Relaxed point defects in SiC (P63mc)

Each is one defect in a periodic cell, named by the atoms that it adds and removes. Nearby atoms may have rearranged, and its site needn't be the most stable one. Unless it was free, the lattice is the bulk crystal's, which may come from another functional.

Cu in place of one Si atom (C48CuSi47, charge -3), relaxed in r2SCAN:
96
Lattice="0 0 10.0762 9.233 5.3307 0 0 10.6613 0" pbc="T T T"
Si 1.542 2.667 0.045
Si 4.616 2.673 0.009
Si 0 5.314 0.01
Si 3.085 5.327 0.01
Si 6.169 5.338 0.009
Si 1.532 7.991 0.009
Si 4.616 8.004 0.01
Si 7.692 7.997 0.044
Si 0 10.658 0.045
Si 3.064 10.669 0.009
Si 6.148 10.657 0.009
Si 7.702 13.323 0.01
C 1.661 2.736 1.842
C 7.572 8.065 1.84
C -0.001 10.52 1.841
C 3.09 5.349 1.893
C 6.158 5.332 1.888
C 1.547 7.971 1.893
C 4.593 7.999 1.893
C 3.073 10.662 1.889
C 6.138 10.679 1.893
C 9.231 10.656 1.889
C 4.64 13.327 1.892
C 7.685 13.304 1.892
Si 3.048 1.799 2.502
Si 1.543 4.404 2.502
Si 4.62 4.444 2.508
Si 3.075 7.107 2.509
Si 6.185 7.129 2.501
Cu 9.231 7.108 2.513
Si 7.686 9.734 2.502
Si 1.502 9.784 2.501
Si 4.606 9.776 2.508
Si 6.154 12.437 2.509
Si 9.231 12.428 2.508
Si 7.728 15.118 2.501
C 3.077 1.779 4.411
C 1.54 4.44 4.411
C 4.618 4.443 4.411
C -0.001 7.103 4.411
C 3.077 7.107 4.411
C 6.154 7.11 4.41
C 1.535 9.77 4.41
C 4.613 9.774 4.411
C 7.69 9.77 4.411
C 6.155 12.437 4.411
C 7.697 15.101 4.41
C 0 1.776 4.557
Si 0 0.037 5.033
Si 1.506 2.646 5.034
Si 4.611 2.662 5.027
Si 3.072 5.326 5.027
Si 6.167 5.337 5.024
Si 1.538 8.002 5.027
Si 4.622 7.993 5.027
Si 7.727 7.976 5.033
Si 9.232 10.648 5.024
Si 3.066 10.667 5.024
Si 6.16 10.657 5.027
Si 7.695 13.332 5.027
C 1.557 2.675 6.944
C 0 5.327 6.922
C 3.082 5.334 6.919
C 6.157 5.331 6.921
C 1.54 7.989 6.919
C 4.61 7.998 6.919
C 7.676 8.006 6.944
C 0 10.64 6.944
C 3.075 10.663 6.921
C 6.15 10.665 6.919
C 4.622 13.328 6.919
C 7.694 13.32 6.919
Si 1.533 0.892 7.568
Si 0 3.545 7.568
Si 3.086 3.557 7.563
Si 1.54 6.214 7.556
Si 4.62 6.222 7.556
Si 7.702 6.223 7.567
Si 0.001 8.877 7.563
Si 3.074 8.886 7.556
Si 6.149 8.888 7.563
Si 7.694 11.545 7.556
Si 4.614 11.553 7.556
Si 6.161 14.216 7.556
C 3.098 3.565 9.435
C 0.002 8.864 9.435
C 6.138 8.896 9.435
C 1.538 0.89 9.453
C 0.001 3.552 9.453
C 1.542 6.212 9.45
C 4.622 6.226 9.451
C 7.697 6.22 9.452
C 3.071 8.886 9.45
C 7.693 11.543 9.45
C 4.613 11.556 9.45
C 6.164 14.217 9.451

Cu in place of one Si atom (C48CuSi47, charge -1, atomic moments summing to 1.3 μB), loosely relaxed in r2SCAN:
96
Lattice="0 0 10.0762 9.233 5.3307 0 0 10.6613 0" pbc="T T T"
Si 1.541 2.667 0.032
Si 4.618 2.667 0.007
Si 0 5.321 0.006
Si 3.081 5.332 0.007
Si 6.155 5.329 0.001
Si 1.533 7.994 0.001
Si 4.61 8 0.002
Si 7.683 7.988 0.005
Si 3.068 10.666 0.007
Si 6.15 10.657 0.001
Si 7.694 13.318 0.002
Si 9.221 15.983 0.007
C 7.58 8.022 1.845
C 9.194 15.877 1.845
C 1.648 2.734 1.885
C 0.004 5.322 1.891
C 6.145 5.323 1.885
C 3.086 5.355 1.89
C 1.532 7.99 1.887
C 4.595 8.002 1.887
C 3.069 10.669 1.892
C 6.146 10.657 1.887
C 4.637 13.321 1.89
C 7.685 13.301 1.887
Cu 0.013 1.778 2.497
Si 3.079 1.794 2.521
Si 1.556 4.44 2.521
Si 4.613 4.44 2.513
Si 3.073 7.116 2.516
Si 6.145 7.103 2.508
Si 1.518 9.785 2.512
Si 4.605 9.773 2.514
Si 7.697 9.752 2.513
Si 6.157 12.428 2.516
Si 9.227 12.43 2.514
Si 7.686 15.091 2.507
C 4.617 4.443 4.411
C 1.548 4.451 4.418
C 0.002 7.105 4.412
C 3.08 7.113 4.412
C 6.154 7.108 4.408
C 1.539 9.774 4.41
C 4.615 9.776 4.412
C 7.695 9.773 4.41
C 3.088 12.442 4.418
C 6.159 12.437 4.412
C 7.693 15.101 4.408
C 0.022 1.79 4.523
Si 0.002 0.007 5.028
Si 1.547 2.671 5.041
Si 0.005 5.326 5.035
Si 3.081 5.335 5.036
Si 6.159 5.332 5.03
Si 1.541 7.999 5.031
Si 4.62 7.998 5.032
Si 7.703 7.995 5.029
Si 3.076 10.667 5.035
Si 6.159 10.661 5.031
Si 4.621 13.327 5.036
Si 7.697 13.327 5.032
C 1.553 2.673 6.94
C 0.002 5.328 6.926
C 3.084 5.335 6.925
C 6.157 5.33 6.92
C 1.541 7.994 6.92
C 4.614 7.999 6.921
C 7.692 7.998 6.931
C 0.001 10.656 6.931
C 3.075 10.664 6.926
C 6.154 10.663 6.92
C 4.622 13.328 6.925
C 7.695 13.322 6.921
Si 1.537 0.894 7.566
Si 0.005 3.55 7.565
Si 3.086 3.558 7.563
Si 1.542 6.218 7.556
Si 4.621 6.223 7.556
Si 7.695 6.219 7.556
Si 0.001 8.878 7.553
Si 3.076 8.887 7.556
Si 6.153 8.887 7.553
Si 7.696 11.545 7.556
Si 4.617 11.551 7.557
Si 6.16 14.215 7.556
C 4.619 6.223 9.449
C 7.689 6.215 9.444
C 6.144 8.889 9.438
C 7.693 11.542 9.45
C 6.16 14.213 9.449
C 9.231 14.201 9.436
C 1.531 0.89 9.46
C 3.089 3.56 9.451
C 1.54 6.215 9.451
C 3.072 8.887 9.45
C 9.232 8.878 9.46
C 4.613 11.551 9.451

Cu in place of one Si atom (C48CuSi47, charge +1), relaxed in r2SCAN:
96
Lattice="0 0 10.0762 9.233 5.3307 0 0 10.6613 0" pbc="T T T"
Si 1.556 2.695 0.02
Si 3.076 5.345 0.001
Si 1.544 8.022 0.005
Si 7.721 7.986 0.005
Si 6.167 10.649 0.001
Si 3.112 10.659 0.02
C 1.558 2.688 1.896
C 4.621 2.667 1.878
C 0.007 5.337 1.88
C 3.082 5.342 1.882
C 6.155 5.332 1.871
C 1.545 8.007 1.884
C 4.625 7.999 1.881
C 7.707 7.996 1.884
C 3.105 10.666 1.896
C 6.166 10.659 1.882
C 7.696 13.325 1.87
C 0.051 0.032 1.973
Si 0.024 1.817 2.519
Si 3.089 1.784 2.521
Si 4.616 4.443 2.51
Si 7.689 4.439 2.476
Si 1.547 4.459 2.523
Si 0.003 7.113 2.508
Si 3.086 7.113 2.515
Si 6.161 7.108 2.508
Si 1.584 9.775 2.518
Si 4.634 9.772 2.523
Si 7.702 9.778 2.515
Si 6.155 12.437 2.51
C 0.004 1.783 4.419
C 3.077 1.777 4.412
C 1.539 4.445 4.414
C 4.613 4.44 4.399
C 7.704 4.448 4.392
C 0.001 7.106 4.4
C 3.079 7.108 4.406
C 6.155 7.109 4.4
C 1.545 9.774 4.419
C 4.619 9.772 4.414
C 7.695 9.774 4.407
C 6.151 12.436 4.399
Si 0.007 0.004 5.024
Si 1.545 2.668 5.037
Si 4.615 2.665 5.03
Si 0 5.33 5.032
Si 3.077 5.332 5.031
Si 6.149 5.331 5.011
Si 1.538 7.992 5.027
Si 4.616 7.996 5.031
Si 7.69 7.997 5.028
Si 3.083 10.666 5.037
Si 6.156 10.66 5.031
Si 7.691 13.32 5.011
C 1.531 2.661 6.933
C 4.604 2.658 6.917
C 3.07 5.327 6.917
C 6.14 5.316 6.897
C 9.226 5.326 6.922
C 1.534 7.994 6.918
C 4.61 7.992 6.917
C 7.69 7.992 6.918
C 3.069 10.657 6.933
C 6.149 10.656 6.917
C 9.227 10.657 6.918
C 7.674 13.319 6.896
Si 6.14 3.544 7.534
Si 1.53 6.218 7.545
Si 4.606 6.216 7.54
Si 7.666 6.203 7.523
Si 6.149 8.877 7.545
Si 7.686 11.542 7.541
Si 9.204 14.198 7.523
Si 1.526 0.882 7.566
Si 3.073 3.553 7.552
Si 3.074 8.88 7.554
Si 9.228 8.883 7.554
Si 4.613 11.545 7.552
C 0.01 3.551 9.449
C 3.081 3.572 9.445
C 1.527 6.234 9.44
C 4.598 6.223 9.436
C 7.586 6.22 9.397
C 3.081 8.892 9.449
C 6.161 8.866 9.44
C 4.632 11.541 9.445
C 7.687 11.529 9.436
C 9.18 14.118 9.395
C 6.139 14.203 9.431
C 1.637 0.946 9.484
Cu 0.016 10.666 10.043
Si 6.127 5.309 10.063
Si 4.619 7.99 10.072
Si 9.23 10.665 10.071
Si 4.613 13.324 10.071
Si 7.664 13.307 10.062

Cu in place of one Si atom (C48CuSi47, charge +3), relaxed in r2SCAN:
96
Lattice="0 0 10.0762 9.233 5.3307 0 0 10.6613 0" pbc="T T T"
C 0.014 10.562 1.846
C 1.603 2.704 1.86
C 4.606 2.668 1.881
C 3.072 5.327 1.881
C 6.149 5.33 1.886
C 1.537 7.994 1.877
C 4.606 8.005 1.88
C 7.607 8.063 1.851
C 3.084 10.658 1.88
C 6.147 10.667 1.876
C 9.231 10.676 1.881
C 7.693 13.319 1.88
Si 4.612 4.444 2.532
Si 7.671 4.442 2.536
Si 1.52 4.479 2.545
Si 0 7.123 2.528
Si 3.082 7.113 2.534
Si 6.138 7.091 2.535
Cu 9.203 7.094 2.498
Si 1.578 9.769 2.536
Si 4.627 9.77 2.525
Si 7.707 9.814 2.535
Si 3.099 12.408 2.545
Si 6.159 12.444 2.534
C 4.615 4.446 4.414
C 7.688 4.44 4.414
C 1.539 4.456 4.418
C 0 7.114 4.415
C 3.08 7.11 4.415
C 6.148 7.109 4.414
C 1.55 9.767 4.414
C 4.619 9.777 4.413
C 7.691 9.791 4.413
C 3.085 12.437 4.419
C 6.152 12.446 4.415
C 0.004 1.785 4.484
Si 1.573 2.69 5.03
Si 4.62 2.674 5.047
Si 3.083 5.338 5.046
Si 6.148 5.33 5.047
Si 1.54 7.99 5.043
Si 4.611 8.003 5.043
Si 7.659 8.026 5.021
Si 0.003 10.622 5.02
Si 3.086 10.659 5.047
Si 6.148 10.672 5.043
Si 9.232 10.676 5.047
Si 7.692 13.324 5.043
C 0.002 0.011 6.918
C 1.534 2.665 6.926
C 4.617 2.67 6.929
C 0 5.338 6.925
C 3.078 5.335 6.928
C 6.153 5.334 6.926
C 1.542 7.998 6.926
C 4.616 7.999 6.926
C 7.703 7.997 6.918
C 3.083 10.663 6.925
C 6.157 10.668 6.925
C 7.692 13.33 6.925
Si 0.001 3.569 7.54
Si 3.083 3.56 7.545
Si 7.686 6.218 7.542
Si 0.001 8.879 7.538
Si 6.149 8.894 7.538
Si 1.55 11.547 7.539
Si 6.154 3.558 7.556
Si 1.539 6.224 7.555
Si 4.615 6.222 7.556
Si 3.08 8.887 7.553
Si 4.619 11.554 7.554
Si 7.695 11.556 7.554
C -0.001 3.563 9.441
C 1.537 6.225 9.447
C 7.691 6.219 9.445
C 3.081 8.889 9.446
C 6.15 8.89 9.444
C 1.545 11.547 9.439
C 4.617 11.552 9.446
C 7.697 11.554 9.447
C 9.231 14.209 9.443
C 3.079 3.559 9.457
C 6.152 3.557 9.45
C 4.616 6.221 9.45
Si 0.005 0.01 10.033
Si 1.52 2.655 10.033
Si 7.705 7.997 10.036
Si 0.003 5.345 10.068
Si 3.072 5.341 10.072
Si 6.149 5.33 10.072
Si 1.549 8.002 10.065
Si 4.615 7.994 10.069
Si 3.089 10.66 10.067
Si 6.161 10.673 10.065
Si 4.618 13.322 10.072
Si 7.688 13.331 10.069

Cu in place of one Si atom (C48CuSi47, charge -2, atomic moments summing to 0.7 μB), relaxed in r2SCAN:
96
Lattice="0 0 10.0762 9.233 5.3307 0 0 10.6613 0" pbc="T T T"
Si 1.548 2.673 0.036
Si 4.618 2.672 0.006
Si 0 5.318 0.007
Si 3.084 5.33 0.006
Si 6.162 5.334 0.004
Si 9.227 5.329 0.017
Si 1.533 7.994 0.004
Si 4.615 8.003 0.005
Si 7.69 7.994 0.012
Si 3.066 10.668 0.007
Si 6.15 10.657 0.003
Si 7.699 13.322 0.006
C 1.652 2.739 1.847
C 7.588 8.029 1.831
C 9.202 15.879 1.839
C 0.002 5.323 1.89
C 6.151 5.327 1.887
C 3.087 5.354 1.891
C 1.536 7.988 1.89
C 4.597 8.002 1.89
C 3.069 10.668 1.891
C 6.145 10.662 1.89
C 4.638 13.324 1.89
C 7.686 13.305 1.891
Cu 0.009 1.781 2.519
Si 3.059 1.804 2.509
Si 1.553 4.418 2.508
Si 4.616 4.443 2.511
Si 3.075 7.112 2.514
Si 6.164 7.113 2.508
Si 7.696 9.741 2.509
Si 1.508 9.789 2.512
Si 4.604 9.775 2.513
Si 6.156 12.431 2.514
Si 9.228 12.429 2.513
Si 7.702 15.104 2.51
C 3.078 1.781 4.413
C 1.543 4.44 4.414
C 4.616 4.441 4.411
C -0.001 7.103 4.412
C 3.077 7.109 4.411
C 6.156 7.108 4.411
C 1.532 9.775 4.412
C 4.613 9.774 4.412
C 7.695 9.764 4.411
C 6.157 12.434 4.411
C 7.694 15.101 4.412
C 0.006 1.774 4.552
Si 1.515 2.65 5.043
Si 0.003 5.319 5.029
Si 3.074 5.328 5.03
Si 6.162 5.333 5.028
Si 9.23 5.362 5.043
Si 1.538 8.002 5.029
Si 4.621 7.994 5.029
Si 7.723 7.974 5.041
Si 3.069 10.669 5.029
Si 6.16 10.655 5.028
Si 4.613 13.323 5.03
Si 7.695 13.33 5.03
C 1.558 2.676 6.947
C 0.002 5.328 6.923
C 3.083 5.335 6.92
C 6.156 5.33 6.921
C 1.54 7.992 6.919
C 4.613 7.998 6.919
C 7.681 8.004 6.944
C 0.001 10.643 6.945
C 3.076 10.663 6.923
C 6.153 10.663 6.919
C 4.623 13.328 6.92
C 7.695 13.32 6.92
Si 1.535 0.894 7.567
Si 0.004 3.547 7.566
Si 3.088 3.559 7.563
Si 1.542 6.216 7.555
Si 4.62 6.222 7.555
Si 7.699 6.22 7.56
Si 0.001 8.878 7.56
Si 3.075 8.887 7.555
Si 6.151 8.887 7.559
Si 7.695 11.545 7.555
Si 4.616 11.552 7.555
Si 6.161 14.215 7.555
C 3.099 3.566 9.437
C 4.622 6.226 9.45
C 7.693 6.219 9.446
C 0.001 8.867 9.438
C 6.141 8.894 9.436
C 6.164 14.216 9.45
C 1.537 0.893 9.457
C 0.002 3.552 9.454
C 1.542 6.215 9.451
C 3.072 8.887 9.45
C 7.693 11.544 9.45
C 4.614 11.554 9.451

Cu in place of one Si atom (C48CuSi47, atomic moments summing to 1.9 μB), relaxed in r2SCAN:
96
Lattice="0 0 10.0762 9.233 5.3307 0 0 10.6613 0" pbc="T T T"
Si 0.002 5.328 0
Si 3.078 5.332 -0.001
Si 6.155 5.33 0
Si 4.612 7.998 -0.001
Si 3.077 10.663 -0.001
Si 4.618 13.326 -0.001
Si 7.694 13.322 -0.001
C 7.595 8.054 1.849
C 0.001 10.548 1.849
C 1.632 2.719 1.85
C -0.001 5.332 1.887
C 3.082 5.336 1.886
C 6.153 5.329 1.889
C 1.54 7.986 1.886
C 4.604 7.999 1.886
C 3.079 10.66 1.887
C 6.147 10.668 1.885
C 4.622 13.327 1.886
C 7.691 13.314 1.887
Si 4.615 4.441 2.519
Si 7.686 4.437 2.523
Si 1.536 4.452 2.524
Si 3.077 7.108 2.521
Si 6.147 7.103 2.523
Cu 9.229 7.106 2.516
Si 1.549 9.768 2.524
Si 4.615 9.771 2.518
Si 7.694 9.784 2.523
Si 3.085 12.43 2.524
Si 6.155 12.438 2.521
Si 9.231 12.438 2.519
C 1.54 4.446 4.415
C 4.616 4.442 4.413
C 0 7.107 4.413
C 3.076 7.109 4.412
C 6.149 7.106 4.414
C 1.541 9.771 4.414
C 4.616 9.772 4.413
C 7.693 9.775 4.414
C 3.083 12.437 4.415
C 6.156 12.436 4.412
C 7.69 15.099 4.414
C 9.232 7.107 4.526
Si 1.549 2.671 5.036
Si 0 5.331 5.038
Si 3.08 5.333 5.037
Si 6.155 5.33 5.04
Si 1.539 7.996 5.037
Si 4.614 7.996 5.038
Si 7.683 8.001 5.038
Si -0.001 10.649 5.038
Si 3.079 10.661 5.039
Si 6.155 10.661 5.037
Si 4.621 13.327 5.037
Si 7.694 13.324 5.038
C 1.544 2.668 6.931
C 0.001 5.33 6.925
C 3.079 5.332 6.923
C 6.154 5.329 6.926
C 1.539 7.994 6.924
C 4.613 7.996 6.924
C 7.69 7.998 6.933
C 0 10.656 6.934
C 3.078 10.662 6.925
C 6.155 10.661 6.924
C 4.62 13.326 6.924
C 7.694 13.323 6.925
Si 0.001 3.554 7.555
Si 3.085 3.557 7.553
Si 1.541 6.219 7.556
Si 4.617 6.22 7.557
Si 7.693 6.218 7.556
Si 0 8.878 7.554
Si 3.076 8.886 7.556
Si 6.149 8.886 7.554
Si 1.541 11.55 7.555
Si 7.695 11.547 7.556
Si 4.618 11.55 7.556
Si 6.158 14.214 7.557
C 1.54 0.888 9.449
C 0.001 3.554 9.449
C 3.088 3.559 9.445
C 0 8.875 9.445
C 6.147 8.889 9.445
C 4.617 11.551 9.45
C 1.54 6.218 9.45
C 4.618 6.222 9.452
C 7.694 6.218 9.45
C 3.075 8.887 9.45
C 7.696 11.545 9.45
C 6.159 14.215 9.452
Si 0 0 10.065
Si 1.539 2.665 10.064
Si 1.539 7.994 10.075
Si 7.694 7.996 10.065
Si 6.154 10.662 10.074

Cu in place of one Si atom (C48CuSi47, charge +2, atomic moments summing to 0.6 μB), relaxed in r2SCAN:
96
Lattice="0 0 10.0762 9.233 5.3307 0 0 10.6613 0" pbc="T T T"
Si 6.153 5.336 0.002
Si 1.548 8.007 -0.001
Si 4.616 8 0.002
Si 6.161 10.677 -0.001
Si 7.69 13.335 0.003
C 1.617 2.719 1.839
C 4.616 2.673 1.883
C 0.001 5.345 1.888
C 3.077 5.34 1.884
C 6.15 5.336 1.892
C 1.535 8.004 1.886
C 4.606 8.01 1.888
C 7.603 8.055 1.865
C 3.084 10.668 1.888
C 6.151 10.668 1.886
C 7.694 13.324 1.889
C 9.232 15.898 1.866
Cu 0.013 1.791 2.513
Si 4.614 4.449 2.532
Si 7.671 4.444 2.544
Si 1.534 4.475 2.534
Si 0 7.123 2.532
Si 3.081 7.118 2.537
Si 6.139 7.098 2.544
Si 1.572 9.781 2.545
Si 4.623 9.776 2.532
Si 7.711 9.808 2.545
Si 3.099 12.429 2.534
Si 6.16 12.447 2.537
C 3.08 1.782 4.416
C 4.614 4.45 4.418
C 7.683 4.438 4.424
C 1.538 4.456 4.416
C 3.074 7.115 4.42
C 6.14 7.112 4.424
C 1.541 9.775 4.424
C 4.614 9.781 4.421
C 7.689 9.786 4.424
C 6.152 12.443 4.42
C 9.231 12.444 4.42
C 9.21 7.102 4.504
Si 1.559 2.686 5.024
Si 4.618 2.675 5.045
Si 3.08 5.34 5.047
Si 1.535 7.998 5.049
Si 7.659 8.015 5.04
Si 7.691 13.325 5.05
Si 9.224 15.964 5.04
Si 6.147 5.334 5.053
Si 4.607 8.007 5.05
Si 3.079 10.668 5.05
Si 6.148 10.67 5.051
Si 9.232 10.673 5.05
C -0.001 0.007 6.934
C 1.532 2.67 6.924
C 4.618 2.672 6.927
C 0.001 5.341 6.931
C 3.078 5.342 6.929
C 6.154 5.338 6.933
C 1.539 8.003 6.934
C 4.613 8.005 6.934
C 7.694 8.004 6.934
C 3.078 10.669 6.931
C 6.153 10.671 6.935
C 7.691 13.33 6.934
Si 1.543 0.894 7.548
Si 0 3.569 7.549
Si 3.086 3.568 7.546
Si 6.155 3.561 7.561
Si 1.54 6.228 7.561
Si 4.617 6.228 7.561
Si 7.689 6.224 7.554
Si 3.077 8.893 7.561
Si 6.149 8.896 7.553
Si 4.616 11.559 7.56
Si 7.694 11.557 7.562
Si 9.231 14.216 7.552
C 1.546 0.897 9.446
C 0.005 3.568 9.447
C 3.086 3.568 9.443
C 6.159 3.563 9.455
C 1.541 6.229 9.455
C 4.621 6.229 9.455
C 7.694 6.226 9.453
C 0.001 8.886 9.456
C 3.08 8.896 9.455
C 6.153 8.896 9.458
C 4.618 11.558 9.454
C 7.699 11.557 9.456
Si 1.543 2.675 10.04
Si 0.008 0.023 10.051
Si 4.622 2.672 10.072
Si 0.004 5.347 10.075
Si 3.08 5.345 10.073
Si 7.712 8.002 10.052
Si 3.086 10.668 10.075
